Relaxed structures from a DFT study of an O vacancy holding one H in amorphous InGaZnO4 of low density (5.53 g/cm³)

They can include metastable forms and reference structures, such as a clean host or a free molecule. Learned potentials proposed many of the starting structures, and made any amorphous part.

A periodic cell (Ga24HIn24O95Zn24, charge +1), relaxed in HSE06:
168
Lattice="13.19 0 0 0 13.19 0 0 0 13.19" pbc="T T T"
In 8.012 4.763 0.138
Zn 8.378 7.705 0.112
O 5.941 11.14 0.123
In 4.383 12.547 0.057
In 11.371 4.721 0.332
O 5.705 0.921 0.353
Zn 12.839 7.75 0.38
O 11.324 11.726 0.358
Ga 3.129 7.243 0.456
O 0.361 0.773 0.562
O 4.406 3.938 0.599
O 9.578 9.075 0.611
Ga 5.749 9.405 0.621
O 9.914 1.275 0.713
Zn 9.425 12.571 0.664
O 4.626 8.019 1.164
O 7.363 3.088 1.357
Zn 11.761 1.228 1.467
O 7.654 6.434 1.504
O 0.73 11.237 1.614
Zn 1.335 4.548 1.688
O 9.749 4.711 1.662
O 2.403 6.28 1.815
O 12.69 4.79 1.983
Ga 12.125 11.356 1.979
O 3.496 12.917 1.975
Zn 1.515 13.049 1.98
In 6.552 1.27 2.147
O 13.143 7.884 2.246
O 8.63 11.656 2.17
O 6.711 9.174 2.278
In 9.236 2.744 2.407
Ga 4.112 4.019 2.39
In 9.059 9.662 2.541
H 4.08 1.666 2.646
In 5.99 7.075 2.611
O 4.759 2.279 2.991
O 11.274 2.484 2.968
O 2.461 3.721 3.004
O 11.702 12.887 2.952
O 5.346 5.114 3.126
Ga 1.403 7.142 3.115
O 11.175 10.246 3.102
O 8.241 1.169 3.292
In 9.201 5.99 3.297
O 9.802 7.936 3.398
Ga 12.002 4.113 3.535
Zn 11.724 8.371 3.5
O 1.059 0.816 3.605
Ga 4.138 12.523 3.693
O 5.922 0.033 3.872
Ga 6.051 9.897 3.889
O 4.445 10.755 4.041
In 8.039 12.456 4.005
Zn 12.422 1.17 4.1
O 8.467 3.996 4.101
O 2.216 8.362 4.241
Ga 6.713 4.554 4.297
O 7.209 6.391 4.326
O 10.943 5.327 4.36
O 0.967 5.905 4.487
Zn 11.125 11.697 4.493
O 5.365 8.32 4.592
O 7.651 10.429 4.558
Zn 1.663 4.046 4.714
Ga 2.287 0.744 4.913
O 13.018 3.325 4.931
In 4.991 1.698 5.181
Zn 3.573 9.292 5.191
O 12.463 8.079 5.34
O 9.441 12.061 5.516
O 5.901 3.503 5.56
Zn 1.232 7.507 5.646
Zn 12.056 6.174 5.673
O 2.568 2.486 5.806
Ga 6.466 7.381 5.768
O 11.695 1.079 5.886
O 12.155 11.117 5.969
Zn 9.093 3.686 6.113
O 1.791 12.836 6.324
Ga 12.277 2.717 6.539
O 7.908 8.208 6.537
In 8.367 10.347 6.71
O 8.054 5.225 6.774
O 8.739 1.904 6.95
O 5.399 6.495 6.928
In 11.898 9.269 6.883
In 10.079 0.283 6.961
O 4.884 0.72 6.951
O 10.65 6.633 7.127
O 3.419 9.686 7.127
O 10.844 3.672 7.158
Zn 6.199 4.742 7.181
O 6.571 11.11 7.345
In 0.089 12.123 7.334
O 13.055 5.372 7.369
Ga 8.832 6.796 7.374
O 1.421 7.585 7.488
Ga 2.057 2.796 7.588
O 10.06 9.551 7.758
In 3.219 12.923 7.811
O 0.308 2.29 7.893
O 2.421 4.483 8.102
Ga 11.362 5.197 8.061
O 0.289 10.066 8.138
Ga 2.02 9.159 8.184
Zn 5.101 10.215 8.286
O 8.933 12.342 8.343
Zn 6.961 12.671 8.29
Zn 5.167 1.97 8.45
Ga 1.344 5.972 8.387
O 11.685 13.082 8.404
Zn 4.968 7.256 8.682
O 3.137 1.75 8.77
O 5.49 3.854 8.774
In 8.299 2.219 8.941
O 1.358 12.713 9.036
O 6.623 1.054 9.231
O 8.864 7.226 9.173
O 4.017 11.628 9.151
O 5.818 8.83 9.349
Zn 3.837 4.793 9.434
O 3.202 6.66 9.377
O 8.25 4.172 9.5
Ga 9.968 8.767 9.465
In 13.067 0.975 9.575
O 11.217 5.229 9.874
O 11.707 8.14 9.86
O 5.972 6.214 10.08
O 1.914 9.107 10.064
In 10.118 12.517 10.091
Ga 6.599 4.545 10.209
O 0.787 6.358 10.191
O 9.452 1.312 10.322
In 13.004 9.82 10.315
O 11.136 10.735 10.362
In 7.242 7.831 10.547
Ga 2.922 1.843 10.642
Zn 9.407 5.288 10.624
Ga 12.213 6.548 10.676
In 2.646 11.743 10.679
O 1.101 1.979 10.947
Ga 2.269 7.351 10.866
O 8.896 9.284 10.858
O 3.674 3.489 10.954
O 11.769 0.543 11.178
O 3.454 0.355 11.523
O 0.711 11.433 11.461
O 6.682 3.908 11.895
O 8.36 6.38 11.888
In 10.337 2.051 11.985
O 9.03 11.838 12.033
O 3.236 6.176 12.136
Zn 7.542 10.661 12.142
O 9.754 4.043 12.225
In 10.489 10.118 12.286
Zn 12.703 12.627 12.446
Ga 3.213 4.373 12.479
O 12.059 6.368 12.496
O 6.855 8.799 12.48
O 12.558 9.321 12.465
O 3.19 10.959 12.575
Ga 0.584 2.306 12.686
O 1.851 8.201 12.715
O 12.067 2.852 12.94
Zn 5.792 2.721 12.988
In 1.326 10.205 13.122
O 1.643 3.711 13.156

A periodic cell (Ga24HIn24O95Zn24, charge +1), relaxed in r2SCAN:
168
Lattice="13.19 0 0 0 13.19 0 0 0 13.19" pbc="T T T"
In 4.332 12.492 0.031
O 1.714 3.587 0.127
In 8.081 4.715 0.088
Zn 8.492 7.63 0.127
O 5.889 11.059 0.13
In 11.453 4.677 0.339
O 11.3 11.679 0.345
O 5.657 0.86 0.364
Ga 3.115 7.107 0.511
Zn 12.136 7.896 0.508
O 0.38 0.688 0.569
Ga 5.741 9.316 0.647
O 9.973 1.233 0.672
O 4.489 3.76 0.697
O 9.963 8.774 0.656
Zn 9.433 12.575 0.655
O 7.481 2.974 1.182
O 4.614 7.935 1.194
Zn 11.806 1.206 1.448
O 7.667 6.385 1.506
O 9.797 4.668 1.633
O 0.698 11.162 1.625
Zn 1.421 4.371 1.896
O 2.302 6.197 1.881
O 3.413 12.695 1.943
O 12.756 4.714 2.045
Ga 12.092 11.298 1.968
O 8.61 11.49 2.014
Zn 1.482 12.971 2.033
In 6.552 1.268 2.143
O 12.994 7.906 2.216
O 6.709 9.114 2.304
In 9.249 2.684 2.358
Ga 4.276 3.764 2.502
In 9.032 9.52 2.512
In 5.961 7.01 2.651
O 11.689 12.83 2.942
O 11.268 2.409 2.969
O 2.594 3.382 3.12
Ga 1.262 7.151 3.069
O 11.095 10.232 3.107
O 8.334 1.027 3.177
O 5.146 5.191 3.236
In 9.073 5.89 3.271
O 5.519 2.641 3.356
O 0.993 0.921 3.533
Ga 11.962 4.042 3.547
O 9.778 7.833 3.454
Zn 11.658 8.411 3.509
Ga 4.214 12.482 3.57
O 6.011 13.076 3.794
Ga 6.05 9.864 3.926
In 8.107 12.33 3.882
O 8.369 3.885 4.031
Zn 12.368 1.092 4.101
O 4.44 10.734 4.098
Ga 6.542 4.322 4.232
O 2.158 8.328 4.205
Ga 2.235 1.977 4.308
O 7.171 6.257 4.337
O 10.787 5.165 4.381
O 0.665 6.03 4.503
O 7.702 10.341 4.521
Zn 11.148 11.66 4.509
O 3.564 0.705 4.621
O 5.382 8.282 4.635
O 12.944 3.269 4.957
In 5.399 1.575 5.24
Zn 3.583 9.184 5.167
O 12.408 8.197 5.323
Zn 11.774 6.375 5.412
O 9.46 12.015 5.484
Zn 1.147 4.543 5.575
Zn 1.139 7.631 5.66
O 6.045 3.482 5.813
Ga 6.535 7.307 5.768
O 11.777 0.926 5.931
O 2.292 2.967 5.926
O 12.235 11.104 5.95
Zn 9.104 3.719 6.018
H 1.891 12.558 6.408
O 7.977 8.186 6.518
Ga 12.246 2.599 6.571
In 8.351 10.352 6.715
O 8.19 5.26 6.807
In 10.039 0.239 6.948
O 8.765 1.914 6.865
O 5.062 0.643 7.048
O 5.472 6.497 6.995
In 11.896 9.279 6.964
O 10.879 3.666 7.145
O 10.807 6.678 7.12
O 3.449 9.592 7.091
Zn 6.326 4.769 7.26
O 0.123 5.226 7.331
O 6.513 11.109 7.255
Ga 8.946 6.823 7.395
In 0.067 12.139 7.358
O 1.379 7.592 7.51
In 3.224 12.933 7.628
Ga 2.012 2.867 7.759
O 10.046 9.574 7.779
O 0.275 2.241 7.954
Ga 11.554 5.179 7.963
O 0.31 10.082 8.147
Ga 2.053 9.163 8.188
Zn 6.832 12.722 8.179
Zn 5.106 10.198 8.25
O 8.844 12.296 8.289
O 2.467 4.472 8.427
O 11.626 13.042 8.435
Zn 5.188 2.015 8.487
Ga 1.46 6.019 8.503
O 3.159 1.712 8.731
Zn 5.022 7.3 8.693
O 5.527 3.882 8.839
In 8.321 2.255 8.874
O 3.959 11.609 9.011
O 1.333 12.752 8.96
O 6.663 1.078 9.243
O 8.945 7.24 9.194
O 3.248 6.746 9.439
O 5.869 8.874 9.386
O 8.309 4.205 9.488
Ga 10.005 8.829 9.504
In 13.036 0.943 9.632
Zn 3.953 4.866 9.645
O 11.337 5.242 9.784
O 11.746 8.147 9.813
In 10.061 12.49 10.047
O 5.965 6.225 10.13
O 1.966 9.193 10.062
O 9.501 1.323 10.237
Ga 6.668 4.565 10.22
O 0.828 6.44 10.261
In 13.012 9.822 10.309
O 11.083 10.682 10.304
Ga 2.959 1.787 10.629
Zn 9.521 5.308 10.564
In 7.283 7.825 10.583
In 2.643 11.651 10.601
Ga 12.235 6.576 10.69
Ga 2.33 7.407 10.947
O 8.914 9.26 10.919
O 1.134 1.955 10.966
O 3.746 3.397 11.039
O 11.745 0.473 11.213
O 0.698 11.427 11.438
O 3.472 0.268 11.456
In 10.37 2.034 11.945
O 6.687 3.904 11.89
O 8.415 6.351 11.857
O 8.999 11.818 12.027
O 9.843 4.04 12.156
O 3.266 6.028 12.205
Zn 7.482 10.7 12.209
In 10.453 10.118 12.274
O 12.563 9.309 12.444
O 11.913 6.403 12.494
O 3.169 10.904 12.521
Zn 12.715 12.578 12.469
Ga 3.278 4.236 12.6
O 6.978 8.766 12.586
Ga 0.649 2.239 12.726
O 2.047 8.202 12.668
Zn 5.866 2.62 12.917
O 12.124 2.8 12.953
In 1.321 10.127 13.116

A periodic cell (Ga24HIn24O95Zn24, charge +1), relaxed in HSE06:
168
Lattice="13.19 0 0 0 13.19 0 0 0 13.19" pbc="T T T"
In 4.375 12.487 0.032
O 1.706 3.602 0.112
In 8.081 4.713 0.078
Zn 8.376 7.639 0.109
O 5.924 11.068 0.101
In 11.442 4.684 0.346
Zn 12.883 7.717 0.338
O 11.316 11.682 0.339
O 5.649 0.878 0.406
Ga 3.106 7.125 0.535
O 0.374 0.706 0.561
O 9.608 8.984 0.62
Ga 5.727 9.336 0.622
Zn 9.42 12.553 0.641
O 9.965 1.228 0.68
O 4.473 3.802 0.69
O 7.491 2.977 1.182
O 4.584 7.973 1.196
Zn 11.792 1.197 1.456
O 7.625 6.366 1.493
O 9.783 4.674 1.619
O 0.708 11.183 1.612
Zn 1.418 4.366 1.893
O 2.35 6.178 1.904
O 3.423 12.663 1.926
O 12.754 4.706 2.034
Ga 12.103 11.311 1.959
Zn 1.492 12.993 2.027
O 8.632 11.566 2.096
In 6.566 1.286 2.162
O 13.147 7.886 2.209
O 6.678 9.125 2.291
In 9.245 2.699 2.371
Ga 4.276 3.79 2.496
In 9.013 9.577 2.535
In 5.954 7.027 2.64
O 11.259 2.424 2.961
O 11.708 12.83 2.952
O 2.602 3.384 3.109
Ga 1.364 7.137 3.135
O 11.128 10.231 3.09
O 8.312 1.084 3.242
O 5.151 5.21 3.23
In 9.066 5.914 3.236
O 5.514 2.663 3.34
O 9.797 7.847 3.381
Zn 11.693 8.389 3.371
O 0.989 0.942 3.523
Ga 11.958 4.053 3.539
Ga 4.22 12.489 3.559
O 6.008 13.1 3.803
Ga 6.042 9.875 3.914
In 8.108 12.377 3.929
O 8.372 3.915 4.026
Zn 12.363 1.109 4.103
O 4.448 10.756 4.119
Ga 6.548 4.335 4.215
Ga 2.232 1.987 4.296
O 10.791 5.207 4.32
O 7.173 6.277 4.313
O 2.195 8.327 4.278
O 0.695 6.033 4.519
O 7.684 10.368 4.52
Zn 11.163 11.648 4.507
O 3.562 0.72 4.582
O 5.393 8.3 4.642
O 12.922 3.279 4.956
In 5.375 1.592 5.22
Zn 3.608 9.202 5.219
O 12.374 8.222 5.288
Zn 11.692 6.43 5.385
O 9.468 11.995 5.508
Zn 1.121 4.542 5.601
Zn 1.085 7.637 5.676
O 6.052 3.478 5.786
Ga 6.536 7.302 5.754
O 11.734 0.946 5.921
O 2.269 2.95 5.921
Zn 9.063 3.693 6.046
O 12.269 11.132 5.962
H 1.922 12.545 6.428
O 7.984 8.175 6.497
Ga 12.229 2.598 6.564
In 8.346 10.315 6.692
O 8.171 5.259 6.811
O 8.781 1.889 6.918
In 11.884 9.315 6.927
In 10.055 0.219 6.973
O 5.024 0.67 7.019
O 5.468 6.497 6.974
O 10.87 3.675 7.118
O 10.79 6.669 7.115
O 3.435 9.587 7.149
Zn 6.302 4.763 7.246
O 0.115 5.209 7.348
O 6.556 11.096 7.307
Ga 8.934 6.814 7.393
In 0.086 12.103 7.412
O 1.379 7.571 7.519
In 3.237 12.935 7.637
Ga 2.003 2.844 7.75
O 10.051 9.571 7.773
Ga 11.543 5.173 7.943
O 0.261 2.241 7.95
Ga 2.039 9.123 8.227
O 0.295 10.049 8.171
Zn 6.901 12.688 8.245
Zn 5.104 10.206 8.276
O 8.89 12.317 8.346
O 2.469 4.455 8.386
O 11.652 13.031 8.442
Zn 5.193 1.993 8.474
Ga 1.46 5.993 8.495
O 3.148 1.707 8.745
Zn 5 7.279 8.682
O 5.526 3.859 8.83
In 8.328 2.212 8.915
O 3.958 11.632 9.035
O 1.336 12.761 8.977
O 8.933 7.248 9.18
O 6.656 1.061 9.252
O 3.233 6.714 9.443
O 5.854 8.846 9.365
O 8.294 4.164 9.49
Ga 9.991 8.829 9.508
In 13.034 0.957 9.626
Zn 3.947 4.838 9.607
O 11.306 5.228 9.759
O 11.716 8.132 9.874
O 5.968 6.197 10.101
O 1.926 9.116 10.102
In 10.073 12.483 10.104
Ga 6.659 4.54 10.216
O 0.816 6.389 10.245
O 9.494 1.309 10.291
In 13.002 9.796 10.34
O 11.089 10.665 10.346
In 7.264 7.804 10.548
Ga 2.951 1.801 10.638
Zn 9.495 5.277 10.557
In 2.65 11.714 10.613
Ga 12.224 6.531 10.661
O 8.864 9.276 10.888
O 1.129 1.951 10.969
O 3.719 3.42 11.04
Ga 2.292 7.356 10.951
O 11.757 0.491 11.203
O 0.717 11.428 11.43
O 3.475 0.294 11.486
O 8.405 6.342 11.847
O 6.691 3.895 11.889
In 10.368 2.037 11.972
O 9.015 11.804 12.021
Zn 7.525 10.608 12.137
O 9.848 4.045 12.162
O 3.232 6.071 12.213
In 10.475 10.083 12.309
O 12.078 6.334 12.482
O 6.851 8.723 12.504
O 12.584 9.313 12.466
O 3.199 10.9 12.495
Zn 12.715 12.588 12.458
Ga 3.261 4.263 12.594
Ga 0.633 2.255 12.722
O 1.87 8.141 12.762
O 12.114 2.816 12.947
Zn 5.86 2.64 12.95
In 1.355 10.192 13.108
